Relaxed point defects in CdSiCu2Te4 (I-42m)

Each is one defect in a periodic cell, named by the atoms that it adds and removes. Nearby atoms may have rearranged, and its site needn't be the most stable one. Unless it was free, the lattice is the bulk crystal's, which may come from another functional.

Cu in place of one Te atom (Cd6Cu13Si6Te23, charge -2, atomic moments summing to 0.6 μB), loosely relaxed in r2SCAN:
48
Lattice="3.0729 -9.2188 -5.9281 3.0729 9.2188 -5.9281 9.2188 -3.0729 5.9281" pbc="T T T"
Cu 8.856 0.083 -9.068
Cu 5.952 2.654 -9.027
Cu 6.073 -3.051 -8.939
Te 4.81 -4.742 -7.492
Te 7.481 -1.412 -7.506
Te 4.576 1.301 -7.402
Cd 9.414 -2.946 -6.074
Cd 3.155 -3.105 -5.907
Si 6.108 -0.032 -5.859
Si 6.224 -6.119 -5.768
Cd 3.041 3.12 -5.826
Cd 3.563 -8.731 -4.993
Te 7.845 -4.57 -4.487
Te 13.714 -4.672 -4.404
Te 7.566 1.44 -4.352
Te 4.743 4.791 -4.355
Te 10.917 -1.35 -4.343
Te 4.724 -1.433 -4.218
Cu 5.083 -6.903 -3.998
Cu 6.256 -3.166 -3.058
Cu 9.196 -6.163 -3.006
Cu 12.21 -3.163 -2.984
Cu 9.205 0.01 -2.961
Cu 6.144 3.122 -3.006
Cu 3.045 -0.005 -2.852
Te 4.596 -4.894 -2.058
Te 7.725 -7.871 -1.751
Te 7.9 4.485 -1.683
Te 7.798 -1.682 -1.58
Te 4.518 1.729 -1.585
Te 10.654 1.678 -1.601
Te 10.604 -4.552 -1.545
Te 10.783 -10.696 -1.39
Te 1.575 -1.516 -1.38
Si 9.246 -9.189 -0.07
Cd 6.163 -6.166 -0.108
Si 3.158 -3.106 -0.136
Si 9.225 -3.079 0.018
Cd 6.107 0.022 0.017
Si 9.242 3.087 0.007
Te 10.663 -7.825 1.612
Te 7.751 -4.467 1.572
Te 10.618 -1.673 1.648
Te 4.386 -1.548 1.632
Te 7.837 1.638 1.605
Cu 9.29 -6.041 3.014
Cu 6.194 -2.889 2.975
Cu 9.213 -0.007 3.059

Cu in place of one Te atom (Cd6Cu13Si6Te23, charge -4, atomic moments summing to 0.6 μB), relaxed in r2SCAN:
48
Lattice="3.0729 -9.2188 -5.9281 3.0729 9.2188 -5.9281 9.2188 -3.0729 5.9281" pbc="T T T"
Cu 8.713 -0.067 -9.155
Cu 6.063 2.598 -9.082
Cu 6.02 -3.079 -8.949
Te 4.762 -4.738 -7.475
Te 7.426 -1.468 -7.492
Te 4.616 1.313 -7.434
Cd 9.491 -2.869 -6.09
Si 6.102 -0.034 -5.86
Cd 3.101 -3.161 -5.819
Cd 3.077 3.115 -5.844
Si 6.16 -6.151 -5.74
Cd 3.666 -8.551 -5.058
Te 7.842 -4.503 -4.609
Te 13.71 -4.664 -4.431
Te 7.577 1.438 -4.352
Te 10.971 -1.331 -4.325
Te 4.726 4.804 -4.35
Te 4.715 -1.431 -4.213
Cu 5.332 -6.947 -3.795
Cu 9.142 -6.104 -3.105
Cu 6.278 -3.17 -3.09
Cu 12.214 -3.178 -2.966
Cu 9.217 -0.012 -2.955
Cu 6.13 3.115 -3.005
Cu 3.035 -0.002 -2.842
Te 7.389 -7.723 -2.119
Te 4.659 -4.935 -2.118
Te 7.905 4.451 -1.672
Te 7.779 -1.687 -1.561
Te 4.518 1.724 -1.578
Te 10.648 1.678 -1.58
Te 10.59 -4.595 -1.546
Te 10.823 -10.715 -1.312
Te 1.544 -1.432 -1.31
Si 3.189 -3.105 -0.174
Si 9.234 -9.013 -0.118
Cd 6.194 -6.161 -0.137
Si 9.228 -3.1 0.013
Si 9.225 3.064 0.045
Cd 6.046 -0.01 0.067
Te 7.777 -4.485 1.58
Te 10.624 -1.668 1.627
Te 7.806 1.61 1.625
Te 4.395 -1.611 1.7
Te 10.72 -7.831 1.775
Cu 6.247 -2.92 3.05
Cu 9.324 -6.025 3.082
Cu 9.196 -0.039 3.084

Cu in place of one Si atom (Cd6Cu13Si5Te24, charge -3), loosely relaxed in r2SCAN:
48
Lattice="3.0729 -9.2188 -5.9281 3.0729 9.2188 -5.9281 9.2188 -3.0729 5.9281" pbc="T T T"
Cd 6.137 -0.016 -11.779
Cu 6.201 -3.065 -8.905
Cu 9.208 -0.054 -8.906
Cu 6.074 3.067 -8.908
Te 7.535 -1.392 -7.555
Te 4.745 1.382 -7.559
Te 4.741 -4.719 -7.527
Cd 9.139 -2.995 -6.043
Cd 3.184 3.009 -6.028
Si 6.146 -6.146 -5.931
Cu 6.141 -0.004 -5.929
Si 12.252 0.012 -5.927
Si 6.16 6.098 -5.922
Cd 3.141 -2.994 -5.842
Cd 9.138 2.992 -5.803
Te 10.819 -1.391 -4.371
Te 4.737 -7.542 -4.309
Te 7.563 -4.716 -4.342
Te 13.681 -4.729 -4.258
Te 4.751 -1.405 -4.313
Te 7.534 1.378 -4.307
Te 4.755 4.697 -4.333
Cu 9.201 -6.148 -2.964
Cu 6.097 -3.076 -2.962
Cu 12.262 -2.991 -2.972
Cu 3.072 -0.054 -2.984
Cu 9.201 0.053 -2.958
Cu 6.204 3.047 -2.955
Cu 12.289 3.078 -2.956
Te 10.628 -10.633 -1.569
Te 7.779 -7.81 -1.61
Te 4.48 -4.531 -1.585
Te 10.633 -4.48 -1.604
Te 7.833 -1.694 -1.627
Te 4.465 1.662 -1.624
Te 10.645 1.661 -1.551
Te 7.819 4.49 -1.559
Te 1.651 -1.671 -1.544
Cd 6.167 -0.007 -0.073
Si 9.245 -3.067 0.005
Si 9.248 3.092 0.011
Te 10.612 -7.775 1.548
Te 7.811 -4.481 1.581
Te 4.522 -1.658 1.552
Te 10.655 -1.64 1.599
Te 7.796 1.661 1.577
Cu 6.146 -3.074 2.964
Cu 9.219 -0.001 2.97

Cu in place of one Si atom (Cd6Cu13Si5Te24, charge -2, atomic moments summing to 0.8 μB), loosely relaxed in r2SCAN:
48
Lattice="3.0729 -9.2188 -5.9281 3.0729 9.2188 -5.9281 9.2188 -3.0729 5.9281" pbc="T T T"
Cd 6.136 -0.007 -11.789
Cu 6.197 -3.064 -8.909
Cu 9.205 -0.041 -8.924
Cu 6.082 3.068 -8.914
Te 7.52 -1.366 -7.581
Te 4.762 1.367 -7.587
Te 4.741 -4.717 -7.531
Cd 9.128 -2.988 -6.03
Cd 3.184 2.996 -6.01
Si 6.155 -6.135 -5.942
Cd 3.135 -3.007 -5.851
Cu 6.144 0.004 -5.913
Si 12.265 0.01 -5.929
Si 6.156 6.11 -5.917
Cd 9.166 3.005 -5.818
Te 10.816 -1.388 -4.364
Te 4.744 -7.528 -4.331
Te 7.559 -4.702 -4.344
Te 13.674 -4.736 -4.278
Te 4.743 -1.41 -4.318
Te 7.556 1.393 -4.31
Te 4.755 4.693 -4.327
Cu 9.193 -6.143 -2.966
Cu 12.254 -3.006 -2.97
Cu 3.072 -0.06 -2.96
Cu 12.289 3.077 -2.956
Cu 9.22 6.142 -2.964
Cu 6.079 -3.091 -2.949
Cu 9.202 0.043 -2.935
Cu 6.206 3.051 -2.947
Te 10.63 -10.631 -1.577
Te 7.783 -7.813 -1.608
Te 4.472 -4.534 -1.571
Te 10.628 -4.487 -1.599
Te 7.822 -1.702 -1.625
Te 4.471 1.661 -1.622
Te 10.652 1.656 -1.553
Te 7.813 4.496 -1.561
Te 1.646 -1.673 -1.543
Cd 6.165 -0.009 -0.067
Si 9.244 -3.068 0.008
Si 9.234 3.08 0.012
Te 10.616 -7.778 1.56
Te 7.814 -4.479 1.587
Te 4.521 -1.656 1.564
Te 10.667 -1.651 1.6
Te 7.79 1.659 1.583
Cu 9.226 -0.002 2.964

Cd in place of one Te atom (Cd7Cu12Si6Te23, charge -2), relaxed in r2SCAN:
48
Lattice="3.0729 -9.2188 -5.9281 3.0729 9.2188 -5.9281 9.2188 -3.0729 5.9281" pbc="T T T"
Cu 6.055 -3.075 -8.994
Cu 9.187 -0.25 -8.695
Cu 5.853 3.055 -8.66
Te 4.76 -4.725 -7.558
Te 7.446 -1.518 -7.467
Te 4.603 1.301 -7.416
Cd 9.41 -2.978 -5.968
Si 6.148 -6.152 -5.87
Cd 3.146 -3.078 -5.94
Si 6.142 -0.022 -5.868
Cd 3.079 3.145 -5.862
Cd 3.414 -8.886 -5.404
Te 7.722 -4.603 -4.493
Te 13.692 -4.676 -4.418
Te 4.774 4.823 -4.38
Te 4.724 -1.416 -4.26
Te 10.965 -1.333 -4.336
Te 7.586 1.427 -4.336
Cd 4.96 -7.298 -3.789
Cu 9.136 -6.157 -3.049
Cu 12.22 -3.153 -2.986
Cu 6.217 -3.135 -3.041
Cu 9.233 0.001 -2.958
Cu 6.17 3.141 -3.02
Cu 3.062 0.027 -2.928
Te 4.575 -4.687 -1.769
Te 7.686 -7.816 -1.717
Te 4.521 1.742 -1.657
Te 7.878 4.498 -1.656
Te 10.582 -4.558 -1.596
Te 7.807 -1.681 -1.601
Te 10.655 1.686 -1.603
Te 10.8 -10.705 -1.475
Te 1.586 -1.497 -1.473
Si 9.326 -9.155 -0.065
Si 3.148 -3.021 -0.132
Cd 6.116 0.05 -0.052
Cd 6.189 -6.165 -0.036
Si 9.239 -3.075 -0.015
Si 9.225 3.08 0.001
Te 7.795 -4.452 1.568
Te 4.504 -1.591 1.598
Te 10.635 -1.642 1.586
Te 7.791 1.649 1.577
Te 10.693 -7.732 1.651
Cu 9.267 -6.035 3.002
Cu 6.215 -2.963 2.973
Cu 9.208 0.005 2.977

Cd in place of one Te atom (Cd7Cu12Si6Te23, charge -4), loosely relaxed in r2SCAN:
48
Lattice="3.0729 -9.2188 -5.9281 3.0729 9.2188 -5.9281 9.2188 -3.0729 5.9281" pbc="T T T"
Cu 5.994 2.531 -9.1
Cu 6.039 -3.121 -9.01
Cu 9.166 -0.417 -8.72
Te 4.756 -4.726 -7.49
Te 7.345 -1.505 -7.456
Te 4.567 1.318 -7.39
Cd 9.509 -2.786 -6.092
Si 6.297 -6.118 -5.9
Cd 3.103 -3.171 -5.772
Si 6.082 -0.002 -5.831
Cd 3.059 3.173 -5.829
Cd 3.136 -8.485 -5.265
Te 7.85 -4.494 -4.609
Te 13.683 -4.665 -4.387
Te 7.638 1.434 -4.387
Te 4.771 4.838 -4.387
Te 10.99 -1.327 -4.268
Te 4.709 -1.42 -4.182
Cd 5.293 -7.366 -3.897
Cu 9.14 -6.108 -3.127
Cu 6.237 -3.218 -3.083
Cu 6.22 3.151 -3.086
Cu 12.179 -3.204 -2.905
Cu 9.209 -0.03 -2.929
Cu 2.999 0.026 -2.849
Te 4.622 -4.985 -2.105
Te 7.569 -7.818 -1.998
Te 4.593 1.741 -1.696
Te 7.894 4.507 -1.666
Te 7.762 -1.709 -1.573
Te 10.631 1.707 -1.589
Te 10.574 -4.631 -1.517
Te 10.604 -10.55 -1.435
Te 1.429 -1.224 -1.249
Si 3.138 -2.983 -0.282
Cd 6.232 -6.141 -0.2
Si 9.21 -8.855 0.049
Si 9.225 -3.094 0.012
Cd 6.063 0.018 0.032
Si 9.219 3.107 0.015
Te 7.845 -4.556 1.56
Te 4.532 -1.698 1.631
Te 10.601 -1.633 1.617
Te 7.812 1.651 1.583
Te 10.783 -7.761 1.934
Cu 6.302 -3.037 2.966
Cu 9.176 0.002 3.057
Cu 9.359 -5.971 3.192

Cd in place of one Te atom (Cd7Cu12Si6Te23, charge -1, atomic moments summing to 0.5 μB), relaxed in r2SCAN:
48
Lattice="3.0729 -9.2188 -5.9281 3.0729 9.2188 -5.9281 9.2188 -3.0729 5.9281" pbc="T T T"
Cd 6.293 0.154 -11.504
Cu 6.109 -3.072 -8.977
Cu 9.252 -0.184 -8.671
Cu 5.92 3.088 -8.656
Te 4.795 -4.724 -7.549
Te 7.48 -1.471 -7.487
Te 4.644 1.322 -7.439
Cd 3.174 -3.056 -5.969
Cd 9.351 -2.999 -5.953
Si 6.171 -6.144 -5.851
Si 6.159 -0.005 -5.872
Cd 3.062 3.109 -5.881
Te 13.657 -4.729 -4.362
Te 7.689 -4.613 -4.416
Te 4.768 4.785 -4.368
Te 4.741 -1.403 -4.278
Te 10.937 -1.342 -4.334
Te 7.601 1.435 -4.335
Cd 4.803 -7.467 -4.032
Cu 9.206 -6.121 -3.034
Cu 6.203 -3.098 -2.993
Cu 12.236 -3.107 -2.983
Cu 6.186 3.129 -3.012
Cu 3.099 0.036 -2.928
Cu 9.232 0.006 -2.948
Te 7.784 -7.787 -1.67
Te 4.516 -4.548 -1.67
Te 10.611 -4.51 -1.579
Te 7.823 -1.669 -1.583
Te 10.656 1.689 -1.609
Te 4.53 1.751 -1.638
Te 7.864 4.506 -1.642
Te 10.718 -10.649 -1.523
Te 1.643 -1.567 -1.532
Si 3.104 -3.032 -0.059
Cd 6.134 0.058 -0.061
Si 9.291 -9.171 -0.025
Cd 6.178 -6.145 -0.033
Si 9.244 -3.063 0.013
Si 9.212 3.069 -0.008
Te 10.72 -7.761 1.607
Te 7.802 -4.461 1.587
Te 4.491 -1.586 1.584
Te 10.637 -1.643 1.626
Te 7.802 1.643 1.581
Cu 9.278 -6.085 2.969
Cu 6.188 -2.981 2.96
Cu 9.224 0.025 2.999

Cd in place of one Te atom (Cd7Cu12Si6Te23, charge -3, atomic moments summing to 0.6 μB), relaxed in r2SCAN:
48
Lattice="3.0729 -9.2188 -5.9281 3.0729 9.2188 -5.9281 9.2188 -3.0729 5.9281" pbc="T T T"
Cu 5.945 2.597 -9.102
Cu 6.047 -3.111 -8.99
Cu 9.231 -0.335 -8.631
Te 4.772 -4.739 -7.491
Te 7.375 -1.485 -7.473
Te 4.574 1.328 -7.388
Cd 9.449 -2.862 -6.067
Si 6.289 -6.153 -5.898
Cd 3.124 -3.137 -5.833
Si 6.085 -0.006 -5.838
Cd 3.062 3.175 -5.831
Cd 3.158 -8.536 -5.206
Te 7.81 -4.538 -4.565
Te 13.686 -4.679 -4.386
Te 7.606 1.432 -4.364
Te 4.773 4.849 -4.393
Te 10.973 -1.337 -4.313
Te 4.712 -1.432 -4.2
Cd 5.263 -7.324 -3.842
Cu 9.172 -6.115 -3.105
Cu 6.202 -3.231 -3.059
Cu 6.185 3.157 -3.079
Cu 12.209 -3.171 -2.931
Cu 3.009 0.001 -2.863
Cu 9.225 -0.009 -2.948
Te 4.547 -4.931 -2.028
Te 7.652 -7.773 -1.821
Te 4.578 1.723 -1.699
Te 7.876 4.499 -1.672
Te 7.778 -1.712 -1.609
Te 10.638 1.708 -1.592
Te 10.696 -10.626 -1.471
Te 10.592 -4.59 -1.544
Te 1.457 -1.302 -1.283
Si 3.146 -2.984 -0.231
Cd 6.16 -6.105 -0.121
Si 9.273 -9.026 -0.017
Si 9.227 -3.083 -0.002
Cd 6.102 0.023 -0.01
Si 9.217 3.105 0.008
Te 7.817 -4.505 1.562
Te 4.514 -1.626 1.628
Te 10.621 -1.646 1.603
Te 7.816 1.642 1.579
Te 10.718 -7.758 1.799
Cu 6.249 -3.007 2.959
Cu 9.214 0.008 3.023
Cu 9.324 -5.973 3.124

Cd in place of one Si atom (Cd7Cu12Si5Te24, charge -2), loosely relaxed in r2SCAN:
48
Lattice="3.0729 -9.2188 -5.9281 3.0729 9.2188 -5.9281 9.2188 -3.0729 5.9281" pbc="T T T"
Cd 6.114 -0.001 -11.784
Cu 6.158 -3.138 -8.956
Te 7.659 -1.512 -7.718
Te 4.614 1.497 -7.698
Te 4.729 -4.736 -7.531
Cd 9.155 -3.027 -5.993
Cd 3.143 3.025 -5.968
Si 6.146 -6.14 -5.934
Cd 3.105 -3.024 -5.905
Cd 6.153 -0.004 -5.93
Si 12.248 0.011 -5.945
Si 6.163 6.1 -5.923
Cd 9.209 3.025 -5.835
Te 10.804 -1.378 -4.382
Te 4.731 -7.532 -4.329
Te 7.557 -4.72 -4.337
Te 13.682 -4.742 -4.274
Te 4.766 4.681 -4.348
Te 4.617 -1.522 -4.167
Te 7.663 1.512 -4.155
Cu 6.201 -9.237 -3.062
Cu 3.017 -6.1 -3.038
Cu 9.206 -6.149 -2.976
Cu 12.211 -3.045 -3.032
Cu 12.288 3.076 -2.957
Cu 6.113 -3.14 -2.896
Cu 3.003 -0.03 -2.892
Cu 9.261 0.034 -2.881
Cu 6.183 3.119 -2.88
Te 10.626 -10.624 -1.579
Te 7.784 -7.802 -1.626
Te 4.47 -4.569 -1.558
Te 10.623 -4.483 -1.613
Te 7.841 -1.701 -1.625
Te 4.467 1.672 -1.616
Te 1.614 -1.687 -1.508
Te 10.674 1.677 -1.519
Te 7.842 4.527 -1.533
Cd 6.186 0.003 -0.083
Si 9.249 -3.068 0.006
Si 9.241 3.09 0.014
Te 10.592 -7.757 1.521
Te 4.559 -1.669 1.52
Te 7.83 -4.469 1.593
Te 10.651 -1.648 1.609
Te 7.798 1.662 1.575
Cu 6.158 -3.069 2.961
Cu 9.212 -0.003 2.961

Cd in place of one Si atom (Cd7Cu12Si5Te24, charge -1, atomic moments summing to 0.8 μB), loosely relaxed in r2SCAN:
48
Lattice="3.0729 -9.2188 -5.9281 3.0729 9.2188 -5.9281 9.2188 -3.0729 5.9281" pbc="T T T"
Cd 6.115 0.004 -11.793
Cu 6.158 -3.136 -8.952
Te 7.651 -1.499 -7.729
Te 4.621 1.49 -7.704
Te 4.731 -4.737 -7.532
Cd 9.149 -3.03 -5.998
Cd 3.135 3.016 -5.965
Si 6.15 -6.134 -5.934
Cd 3.102 -3.032 -5.916
Cd 6.155 -0.004 -5.914
Si 12.257 0.012 -5.946
Cd 9.223 3.034 -5.851
Si 6.161 6.105 -5.913
Te 10.801 -1.378 -4.385
Te 4.729 -7.526 -4.34
Te 7.558 -4.709 -4.336
Te 13.682 -4.74 -4.286
Te 4.761 4.67 -4.345
Te 4.61 -1.526 -4.181
Te 7.677 1.524 -4.161
Cu 6.191 -9.232 -3.069
Cu 3.013 -6.104 -3.034
Cu 9.202 -6.148 -2.975
Cu 12.21 -3.046 -3.023
Cu 12.289 3.076 -2.956
Cu 6.106 -3.137 -2.895
Cu 3.007 -0.039 -2.885
Cu 9.269 0.035 -2.877
Cu 6.186 3.122 -2.874
Te 10.628 -10.625 -1.581
Te 7.785 -7.806 -1.628
Te 4.465 -4.564 -1.559
Te 10.618 -4.484 -1.61
Te 7.842 -1.7 -1.627
Te 4.467 1.67 -1.616
Te 1.614 -1.691 -1.506
Te 10.673 1.682 -1.522
Te 7.847 4.526 -1.536
Cd 6.182 -0.001 -0.082
Si 9.251 -3.068 0.014
Si 9.231 3.081 0.025
Te 10.596 -7.755 1.526
Te 4.56 -1.665 1.53
Te 7.83 -4.47 1.595
Te 10.661 -1.652 1.615
Te 7.789 1.653 1.578
Cu 6.161 -3.069 2.96
Cu 9.214 -0.004 2.962

Si in place of one Te atom (Cd6Cu12Si7Te23, charge -2), relaxed in r2SCAN:
48
Lattice="3.0729 -9.2188 -5.9281 3.0729 9.2188 -5.9281 9.2188 -3.0729 5.9281" pbc="T T T"
Cu 6.122 -3.069 -8.893
Te 7.57 -1.384 -7.569
Te 4.778 -4.764 -7.483
Te 4.752 1.41 -7.548
Si 6.152 -0.015 -5.954
Cd 3.093 -3.121 -5.931
Cd 9.185 -3.073 -5.94
Cd 3.098 3.055 -5.928
Cd 3.368 -8.937 -5.68
Si 5.988 -6.313 -5.743
Te 7.556 -4.733 -4.377
Te 13.745 -4.69 -4.383
Te 10.877 -1.408 -4.364
Te 7.556 1.422 -4.352
Te 4.735 4.756 -4.352
Te 4.73 -1.409 -4.345
Si 4.802 -7.494 -4.168
Cu 6.054 -9.109 -3.169
Cu 3.179 -6.267 -3.155
Cu 9.177 -6.149 -2.975
Cu 6.137 -3.106 -2.98
Cu 12.293 -3.083 -2.976
Cu 9.203 -0.012 -2.98
Cu 6.127 3.073 -2.966
Cu 12.289 3.075 -2.954
Cu 3.079 0.002 -2.945
Te 7.769 -7.872 -1.664
Te 4.424 -4.532 -1.669
Te 10.65 -10.655 -1.558
Te 10.626 -4.5 -1.596
Te 7.795 -1.682 -1.592
Te 1.641 -1.646 -1.567
Te 4.456 1.69 -1.566
Te 10.613 1.654 -1.586
Te 7.815 4.465 -1.597
Cd 6.14 -6.158 -0.096
Si 9.24 -9.192 -0.027
Si 3.105 -3.062 -0.034
Si 9.229 -3.081 -0.001
Cd 6.111 0.018 -0.008
Si 9.229 3.083 0.032
Te 10.641 -7.814 1.633
Te 7.788 -4.499 1.565
Te 4.487 -1.659 1.616
Te 10.626 -1.657 1.61
Te 7.802 1.654 1.601
Cu 6.153 -3.072 2.97
Cu 9.224 0.016 3.014

Si in place of one Cu atom (Cd6Cu11Si7Te24, charge +3), relaxed in r2SCAN:
48
Lattice="3.0729 -9.2188 -5.9281 3.0729 9.2188 -5.9281 9.2188 -3.0729 5.9281" pbc="T T T"
Cu 6.128 -3.082 -8.898
Si 6.14 3.069 -8.889
Cu 9.237 -0.015 -8.813
Te 4.711 -4.749 -7.558
Te 7.552 -1.435 -7.527
Te 4.688 1.416 -7.502
Si 6.174 -6.048 -5.953
Cd 3.193 -2.983 -5.997
Si 12.281 -0.124 -5.965
Cd 9.247 -3.097 -5.942
Si 6.251 -0.01 -5.893
Cd 9.307 2.967 -5.867
Si 6.059 6.167 -5.872
Te 4.728 -7.592 -4.342
Te 13.694 -4.757 -4.319
Te 7.588 -4.732 -4.313
Te 10.842 -1.401 -4.319
Te 4.738 -1.339 -4.331
Te 7.541 1.466 -4.286
Te 4.726 4.712 -4.287
Cu 9.274 -6.13 -2.985
Cu 6.156 -3.064 -3.05
Cu 12.275 -3.069 -3.025
Cu 3.049 0.012 -2.964
Cu 9.168 0.003 -2.962
Cu 9.205 6.123 -2.991
Cu 6.113 3.065 -2.877
Cu 12.298 3.086 -2.9
Te 10.642 -10.66 -1.648
Te 7.894 -7.812 -1.603
Te 4.518 -4.475 -1.586
Te 10.651 -4.468 -1.6
Te 1.672 -1.651 -1.596
Te 7.776 -1.686 -1.603
Te 4.424 1.65 -1.557
Te 10.597 1.662 -1.618
Te 7.818 4.477 -1.604
Cd 12.183 6.062 -0.052
Si 9.217 -3.074 -0.014
Cd 6.158 0.014 0.003
Si 9.207 3.069 -0.007
Cd 12.193 0.109 0.074
Te 10.649 -7.778 1.573
Te 7.823 -4.504 1.586
Te 4.477 -1.655 1.585
Te 10.63 -1.673 1.589
Te 7.811 1.656 1.578
Cu 9.211 -0.013 2.917

Si in place of one Cu atom (Cd6Cu11Si7Te24, charge +2, atomic moments summing to 0.7 μB), relaxed in r2SCAN:
48
Lattice="3.0729 -9.2188 -5.9281 3.0729 9.2188 -5.9281 9.2188 -3.0729 5.9281" pbc="T T T"
Cu 6.13 -3.079 -8.896
Si 6.122 3.065 -8.903
Cu 9.235 -0.031 -8.826
Te 4.728 -4.76 -7.553
Te 7.546 -1.432 -7.521
Te 4.639 1.325 -7.434
Si 6.194 -6.097 -5.967
Cd 3.17 -2.995 -6.006
Si 12.26 -0.061 -5.963
Cd 9.241 -3.085 -5.937
Si 6.206 -0.037 -5.882
Cd 9.284 2.997 -5.86
Si 6.099 6.178 -5.875
Te 4.801 -7.644 -4.409
Te 13.699 -4.75 -4.326
Te 7.579 -4.734 -4.326
Te 4.736 -1.389 -4.305
Te 10.859 -1.403 -4.327
Te 7.549 1.43 -4.301
Te 4.734 4.732 -4.303
Cu 9.233 -6.148 -2.978
Cu 6.186 -3.056 -3.014
Cu 12.255 -3.097 -3.019
Cu 3.061 0.006 -2.959
Cu 9.196 0.003 -2.968
Cu 9.208 6.137 -2.975
Cu 6.15 3.083 -2.937
Cu 12.261 3.102 -2.911
Te 10.621 -10.635 -1.625
Te 7.829 -7.807 -1.61
Te 10.619 -4.485 -1.607
Te 1.673 -1.669 -1.605
Te 7.811 -1.669 -1.594
Te 4.48 1.66 -1.606
Te 10.606 1.659 -1.601
Te 7.819 4.483 -1.597
Te 4.56 -4.421 -1.532
Cd 12.21 6.083 -0.057
Si 9.226 -3.073 -0.005
Cd 6.16 0.01 0
Si 9.209 3.07 -0.002
Cd 12.223 0.079 0.069
Te 10.565 -7.693 1.504
Te 7.808 -4.476 1.594
Te 10.63 -1.669 1.607
Te 4.494 -1.648 1.602
Te 7.808 1.661 1.594
Cu 9.205 -0.012 2.942

Si in place of one Cd atom (Cd5Cu12Si7Te24, charge +2), relaxed in r2SCAN:
48
Lattice="3.0729 -9.2188 -5.9281 3.0729 9.2188 -5.9281 9.2188 -3.0729 5.9281" pbc="T T T"
Cu 6.151 -3.006 -8.931
Cu 9.162 -0.025 -8.902
Cu 6.119 3.041 -8.927
Te 4.73 -4.718 -7.58
Te 7.537 -1.417 -7.469
Te 4.735 1.413 -7.505
Si 6.132 -6.157 -6.013
Cd 9.182 -3.125 -5.894
Si 6.122 0.01 -5.896
Si 12.279 -0.026 -5.862
Cd 3.082 3.093 -5.93
Si 6.151 6.15 -5.853
Te 4.609 -7.668 -4.426
Te 13.818 -4.595 -4.406
Te 7.47 -4.812 -4.301
Te 4.703 -1.419 -4.312
Te 10.854 -1.437 -4.311
Te 7.565 1.434 -4.339
Te 4.729 4.742 -4.302
Cu 9.202 -6.163 -2.984
Cu 6.135 -3.074 -2.964
Cu 12.321 -3.066 -2.97
Cu 3.035 0.011 -2.963
Cu 9.195 -0.002 -2.974
Cu 6.149 3.068 -2.965
Te 7.85 -7.882 -1.634
Te 10.634 -4.504 -1.644
Te 4.411 -4.438 -1.626
Te 7.805 -1.671 -1.614
Te 4.492 1.642 -1.611
Te 10.643 1.66 -1.631
Te 7.808 4.488 -1.594
Te 10.753 -10.752 -1.514
Te 1.563 -1.54 -1.509
Si 9.264 3.084 -0.064
Cd 6.138 -6.152 -0.049
Cd 12.296 -6.136 -0.016
Si 9.25 -3.063 -0.043
Si 0.006 -0.002 0
Cd 6.206 0.024 0.009
Te 7.817 -4.488 1.524
Te 10.628 -7.781 1.607
Te 4.527 -1.633 1.625
Te 10.637 -1.649 1.567
Te 7.876 1.717 1.614
Cu 9.214 -6.084 2.972
Cu 6.197 -3.095 2.964
Cu 9.223 -0.035 2.966

Si in place of one Cd atom (Cd5Cu12Si7Te24, charge +1, atomic moments summing to 0.6 μB), relaxed in r2SCAN:
48
Lattice="3.0729 -9.2188 -5.9281 3.0729 9.2188 -5.9281 9.2188 -3.0729 5.9281" pbc="T T T"
Cu 6.159 -3.033 -8.922
Cu 9.166 -0.018 -8.914
Cu 6.118 3.039 -8.931
Te 4.733 -4.724 -7.563
Te 7.54 -1.411 -7.487
Te 4.732 1.41 -7.506
Si 6.121 -6.17 -5.984
Cd 9.198 -3.106 -5.905
Si 6.133 0.007 -5.901
Si 12.241 0.029 -5.902
Cd 3.073 3.082 -5.916
Si 6.197 6.102 -5.897
Te 4.608 -7.667 -4.429
Te 13.81 -4.618 -4.386
Te 7.496 -4.787 -4.324
Te 4.714 -1.421 -4.324
Te 10.858 -1.419 -4.325
Te 7.563 1.424 -4.326
Te 4.743 4.731 -4.32
Cu 9.201 -6.156 -2.981
Cu 6.141 -3.076 -2.966
Cu 12.313 -3.065 -2.972
Cu 3.05 -0.002 -2.963
Cu 9.204 -0.004 -2.964
Cu 6.148 3.068 -2.959
Te 7.788 -7.824 -1.631
Te 4.473 -4.503 -1.629
Te 10.625 -4.492 -1.631
Te 7.806 -1.674 -1.6
Te 4.487 1.644 -1.603
Te 10.641 1.664 -1.614
Te 7.815 4.488 -1.597
Te 10.64 -10.625 -1.523
Te 1.679 -1.646 -1.51
Cd 6.147 -6.145 -0.021
Cd 12.291 -6.135 -0.018
Si 9.234 -3.074 -0.016
Cd 6.189 0.014 0.012
Si 9.264 3.097 -0.036
Te 10.624 -7.782 1.593
Te 7.82 -4.484 1.581
Te 10.627 -1.656 1.593
Te 4.51 -1.649 1.606
Te 7.858 1.713 1.606
Cu 9.245 -6.106 2.992
Cu 6.177 -3.061 2.975
Cu 9.211 -0.015 2.97
Si 9.214 -3.082 5.819
